Relaxed crystal structures

Ba2BiInO6 (Fm-3m), relaxed in r2SCANh:
{"group": "Fm-3m", "cell": {"a": 8.432}, "sites": [["Ba", "8c", 0.25, 0.25, 0.25], ["Bi", "4a", 0, 0, 0], ["In", "4b", 0.5, 0.5, 0.5], ["O", "24e", 0.2464, 0, 0]]}

Ba16LaBi8In7O48 (Fm-3m), relaxed in r2SCANh:
{"group": "Fm-3m", "cell": {"a": 16.961}, "sites": [["La", "4a", 0, 0, 0], ["In", "4b", 0.5, 0.5, 0.5], ["In", "24d", 0, 0.25, 0.25], ["Bi", "24e", 0.2535, 0, 0], ["Bi", "8c", 0.25, 0.25, 0.25], ["Ba", "32f", 0.1274, 0.1274, 0.1274], ["Ba", "32f", 0.3747, 0.3747, 0.3747], ["O", "24e", 0.1341, 0, 0], ["O", "24e", 0.3746, 0, 0], ["O", "48g", 0.1272, 0.25, 0.25], ["O", "96j", 0, 0.2514, 0.1236]]}

KBa16Bi7In7IO48 (F-43m), relaxed in r2SCANh:
{"group": "F-43m", "cell": {"a": 16.928}, "sites": [["K", "4a", 0, 0, 0], ["In", "4b", 0.5, 0.5, 0.5], ["In", "24g", -0.0016, 0.25, 0.25], ["Bi", "24f", 0.254, 0, 0], ["I", "4c", 0.25, 0.25, 0.25], ["Bi", "4d", 0.75, 0.75, 0.75], ["Ba", "16e", 0.1209, 0.1209, 0.1209], ["Ba", "16e", 0.3751, 0.3751, 0.3751], ["Ba", "16e", 0.6267, 0.6267, 0.6267], ["Ba", "16e", 0.877, 0.877, 0.877], ["O", "24f", 0.1371, 0, 0], ["O", "24f", 0.3747, 0, 0], ["O", "24g", 0.1386, 0.25, 0.25], ["O", "24g", 0.6275, 0.25, 0.25], ["O", "96i", 0.0018, 0.2524, 0.1249]]}

KBa14Bi6In6IO42 (R-3), relaxed in r2SCANh:
{"group": "R-3", "cell": {"a": 15.879, "c": 14.617}, "sites": [["K", "3a", 0, 0, 0], ["I", "3b", 0, 0, 0.5], ["In", "18f", 0.382, 0.9071, 0.3362], ["Bi", "18f", 0.1936, 0.9507, 0.1715], ["Ba", "6c", 0, 0, 0.2437], ["Ba", "18f", 0.2335, 0.1874, 0.0817], ["Ba", "18f", 0.1908, 0.9539, 0.4167], ["O", "18f", 0.1164, -0.0122, 0.0913], ["O", "18f", 0.2723, 0.909, 0.2523], ["O", "18f", 0.4928, 0.8985, 0.409], ["O", "18f", 0.6622, 0.8193, 0.5764], ["O", "18f", 0.8703, 0.8036, 0.7467], ["O", "18f", 0.0356, 0.7183, 0.9097], ["O", "18f", 0.2553, 0.6973, 0.0924]]}

Ba14AcBi7In6O42 (R-3), relaxed in r2SCANh:
{"group": "R-3", "cell": {"a": 15.951, "c": 14.648}, "sites": [["Ac", "3a", 0, 0, 0], ["Bi", "3b", 0, 0, 0.5], ["In", "18f", 0.3817, 0.9045, 0.3348], ["Bi", "18f", 0.1937, 0.9512, 0.1697], ["Ba", "6c", 0, 0, 0.2572], ["Ba", "18f", 0.2432, 0.1964, 0.0845], ["Ba", "18f", 0.1891, 0.9527, 0.4173], ["O", "18f", 0.1199, 0.9954, 0.0895], ["O", "18f", 0.2742, 0.912, 0.2511], ["O", "18f", 0.4924, 0.8989, 0.4131], ["O", "18f", 0.6563, 0.8183, 0.5806], ["O", "18f", 0.8707, 0.8025, 0.7506], ["O", "18f", 0.0357, 0.7177, 0.9114], ["O", "18f", 0.2496, 0.7038, 0.084]]}

RaBa14Bi6In6UO42 (R-3), relaxed in r2SCANh:
{"group": "R-3", "cell": {"a": 16.018, "c": 14.709}, "sites": [["Ra", "3a", 0, 0, 0], ["U", "3b", 0, 0, 0.5], ["In", "18f", 0.3829, 0.9052, 0.3357], ["Bi", "18f", 0.1954, 0.9514, 0.1717], ["Ba", "6c", 0, 0, 0.2495], ["Ba", "18f", 0.2412, 0.1958, 0.0827], ["Ba", "18f", 0.1923, 0.9519, 0.4162], ["O", "18f", 0.1261, -0.0014, 0.0935], ["O", "18f", 0.2737, 0.9096, 0.2518], ["O", "18f", 0.4971, 0.902, 0.4078], ["O", "18f", 0.6573, 0.818, 0.5782], ["O", "18f", 0.8718, 0.8038, 0.7488], ["O", "18f", 0.0362, 0.7153, 0.9092], ["O", "18f", 0.25, 0.7023, 0.0852]]}

RaBa16Bi7In7UO48 (P1), relaxed in r2SCANh:
{"group": "P1", "cell": {"a": 10.48, "b": 10.428, "c": 12.056, "alpha": 90.17, "beta": 107.3, "gamma": 99.62}, "sites": [["Ra", "1a", 0.0043, 0.0093, 0.0033], ["U", "1a", 0.2548, 0.3876, 0.0609], ["In", "1a", 0.5015, 0.752, 0.1282], ["In", "1a", -0.0006, 0.5008, 0.2496], ["In", "1a", 0.4951, 0.2485, 0.374], ["In", "1a", -0.001, -0.0018, 0.4998], ["In", "1a", 0.5037, 0.7527, 0.6252], ["In", "1a", 0.0011, 0.5019, 0.7504], ["In", "1a", 0.4991, 0.248, 0.8724], ["Bi", "1a", 0.7454, 0.1292, 0.1955], ["Bi", "1a", 0.2581, 0.8719, 0.3211], ["Bi", "1a", 0.7482, 0.623, 0.4365], ["Bi", "1a", 0.251, 0.3773, 0.5634], ["Bi", "1a", 0.7435, 0.1283, 0.6798], ["Bi", "1a", 0.2541, 0.8716, 0.8057], ["Bi", "1a", 0.7451, 0.6186, 0.937], ["Ba", "1a", 0.1228, 0.1886, 0.2956], ["Ba", "1a", 0.3762, 0.5641, 0.3521], ["Ba", "1a", 0.6268, 0.9348, 0.4075], ["Ba", "1a", 0.8793, 0.316, 0.4709], ["Ba", "1a", 0.1185, 0.6852, 0.5294], ["Ba", "1a", 0.3759, 0.0658, 0.5939], ["Ba", "1a", 0.6253, 0.4398, 0.6541], ["Ba", "1a", 0.8735, 0.81, 0.7134], ["Ba", "1a", 0.1227, 0.1856, 0.7659], ["Ba", "1a", 0.3797, 0.5665, 0.8374], ["Ba", "1a", 0.6197, 0.933, 0.9107], ["Ba", "1a", 0.8601, 0.3178, 0.9609], ["Ba", "1a", 0.1239, 0.693, 0.0335], ["Ba", "1a", 0.3862, 0.0607, 0.0904], ["Ba", "1a", 0.6322, 0.4392, 0.1593], ["Ba", "1a", 0.8752, 0.809, 0.2246], ["O", "1a", 0.1122, 0.2411, -0.0077], ["O", "1a", 0.3933, 0.5517, 0.1157], ["O", "1a", 0.6067, 0.9489, 0.1501], ["O", "1a", 0.8861, 0.3057, 0.2365], ["O", "1a", 0.1102, 0.6973, 0.2697], ["O", "1a", 0.3983, 0.0492, 0.3721], ["O", "1a", 0.607, 0.4477, 0.3906], ["O", "1a", 0.8848, 0.8012, 0.4804], ["O", "1a", 0.115, 0.1982, 0.5215], ["O", "1a", 0.389, 0.5532, 0.6048], ["O", "1a", 0.602, 0.951, 0.6284], ["O", "1a", 0.8932, 0.3031, 0.7318], ["O", "1a", 0.111, 0.6975, 0.758], ["O", "1a", 0.3931, 0.0512, 0.8532], ["O", "1a", 0.6116, 0.445, 0.8899], ["O", "1a", 0.8789, 0.7837, 0.9874], ["O", "1a", 0.869, 0.0538, 0.1271], ["O", "1a", 0.1266, 0.4509, 0.1472], ["O", "1a", 0.3884, 0.7929, 0.2436], ["O", "1a", 0.6123, 0.1999, 0.2654], ["O", "1a", 0.8775, 0.5551, 0.3551], ["O", "1a", 0.1168, 0.9471, 0.3894], ["O", "1a", 0.375, 0.3053, 0.478], ["O", "1a", 0.6216, 0.6945, 0.5195], ["O", "1a", 0.8823, 0.0528, 0.6096], ["O", "1a", 0.1221, 0.4442, 0.6452], ["O", "1a", 0.3873, 0.8029, 0.7346], ["O", "1a", 0.6157, 0.2072, 0.7602], ["O", "1a", 0.8756, 0.5509, 0.8526], ["O", "1a", 0.1298, 0.9431, 0.8771], ["O", "1a", 0.3812, 0.3141, 0.9774], ["O", "1a", 0.6144, 0.6876, 0.0199], ["O", "1a", 0.1792, 0.9444, 0.1679], ["O", "1a", 0.3447, 0.291, 0.2141], ["O", "1a", 0.6516, 0.6975, 0.2794], ["O", "1a", 0.8484, 0.0607, 0.3571], ["O", "1a", 0.1449, 0.4464, 0.4053], ["O", "1a", 0.3454, 0.7911, 0.4747], ["O", "1a", 0.6534, 0.2101, 0.5271], ["O", "1a", 0.8522, 0.5505, 0.593], ["O", "1a", 0.1535, 0.9465, 0.6458], ["O", "1a", 0.3515, 0.3036, 0.7199], ["O", "1a", 0.6457, 0.6999, 0.7797], ["O", "1a", 0.8225, 0.0505, 0.8304], ["O", "1a", 0.1599, 0.479, 0.9105], ["O", "1a", 0.3541, 0.8004, 0.9708], ["O", "1a", 0.6432, 0.1983, 0.0311], ["O", "1a", 0.849, 0.5371, 0.0924]]}

Ba14PbBi6In6UO42 (R-3), relaxed in r2SCANh:
{"group": "R-3", "cell": {"a": 15.915, "c": 14.664}, "sites": [["Pb", "3a", 0, 0, 0], ["U", "3b", 0, 0, 0.5], ["In", "18f", 0.3821, 0.9055, 0.3339], ["Bi", "18f", 0.1919, 0.9512, 0.1688], ["Ba", "6c", 0, 0, 0.2465], ["Ba", "18f", 0.239, 0.1912, 0.0838], ["Ba", "18f", 0.194, 0.9519, 0.4151], ["O", "18f", 0.1092, -0.0115, 0.0881], ["O", "18f", 0.2742, 0.9123, 0.2499], ["O", "18f", 0.4895, 0.8964, 0.4146], ["O", "18f", 0.6573, 0.8183, 0.5801], ["O", "18f", 0.8681, 0.8005, 0.7489], ["O", "18f", 0.0366, 0.7228, 0.9148], ["O", "18f", 0.2499, 0.7031, 0.0857]]}

Ba13CaAcBi7In6O42 (R3), relaxed in r2SCANh:
{"group": "R3", "cell": {"a": 15.929, "c": 14.603}, "sites": [["Ac", "3a", 0, 0, 0.005], ["Bi", "3a", 0, 0, 0.5018], ["Ca", "3a", 0, 0, 0.2839], ["Ba", "3a", 0, 0, 0.7463], ["In", "9b", 0.3803, 0.9051, 0.3358], ["In", "9b", 0.6191, 0.0973, 0.6639], ["Bi", "9b", 0.1922, 0.952, 0.1704], ["Bi", "9b", 0.8063, 0.049, 0.8301], ["Ba", "9b", 0.2436, 0.1963, 0.084], ["Ba", "9b", 0.7588, 0.8045, 0.9154], ["Ba", "9b", 0.1901, 0.9544, 0.4174], ["Ba", "9b", 0.8117, 0.0456, 0.583], ["O", "9b", 0.1286, 0.9988, 0.0806], ["O", "9b", 0.8805, 0.0052, 0.9113], ["O", "9b", 0.2684, 0.9092, 0.2548], ["O", "9b", 0.7289, 0.091, 0.7453], ["O", "9b", 0.4921, 0.8989, 0.4133], ["O", "9b", 0.5055, 0.0961, 0.5861], ["O", "9b", 0.6581, 0.8189, 0.58], ["O", "9b", 0.3422, 0.1839, 0.4242], ["O", "9b", 0.872, 0.8045, 0.7512], ["O", "9b", 0.116, 0.1778, 0.2478], ["O", "9b", 0.0345, 0.7145, 0.9101], ["O", "9b", 0.9664, 0.2864, 0.0907], ["O", "9b", 0.2533, 0.7036, 0.0795], ["O", "9b", 0.7523, 0.2978, 0.9155]]}

Ba14AcBi6In6TaO42 (R-3), relaxed in r2SCANh:
{"group": "R-3", "cell": {"a": 15.909, "c": 14.616}, "sites": [["Ac", "3a", 0, 0, 0], ["Ta", "3b", 0, 0, 0.5], ["In", "18f", 0.381, 0.9023, 0.3337], ["Bi", "18f", 0.1941, 0.9513, 0.1697], ["Ba", "6c", 0, 0, 0.2581], ["Ba", "18f", 0.2434, 0.1969, 0.0844], ["Ba", "18f", 0.1883, 0.9535, 0.4176], ["O", "18f", 0.1203, 0.9953, 0.0889], ["O", "18f", 0.2744, 0.9117, 0.2512], ["O", "18f", 0.4922, 0.8975, 0.4115], ["O", "18f", 0.6584, 0.8199, 0.5796], ["O", "18f", 0.8709, 0.8029, 0.7509], ["O", "18f", 0.0369, 0.7183, 0.9112], ["O", "18f", 0.2498, 0.6978, 0.0874]]}

Ba14AcBi6In6PaO42 (R-3), relaxed in r2SCANh:
{"group": "R-3", "cell": {"a": 15.991, "c": 14.703}, "sites": [["Ac", "3a", 0, 0, 0], ["Pa", "3b", 0, 0, 0.5], ["In", "18f", 0.3826, 0.9053, 0.3348], ["Bi", "18f", 0.1937, 0.9516, 0.1694], ["Ba", "6c", 0, 0, 0.253], ["Ba", "18f", 0.2432, 0.1964, 0.0848], ["Ba", "18f", 0.1919, 0.9515, 0.4155], ["O", "18f", 0.1195, 0.9965, 0.0906], ["O", "18f", 0.2747, 0.9127, 0.2503], ["O", "18f", 0.4933, 0.8998, 0.4139], ["O", "18f", 0.6546, 0.818, 0.581], ["O", "18f", 0.8704, 0.8013, 0.7505], ["O", "18f", 0.036, 0.7183, 0.9124], ["O", "18f", 0.2471, 0.7045, 0.0819]]}
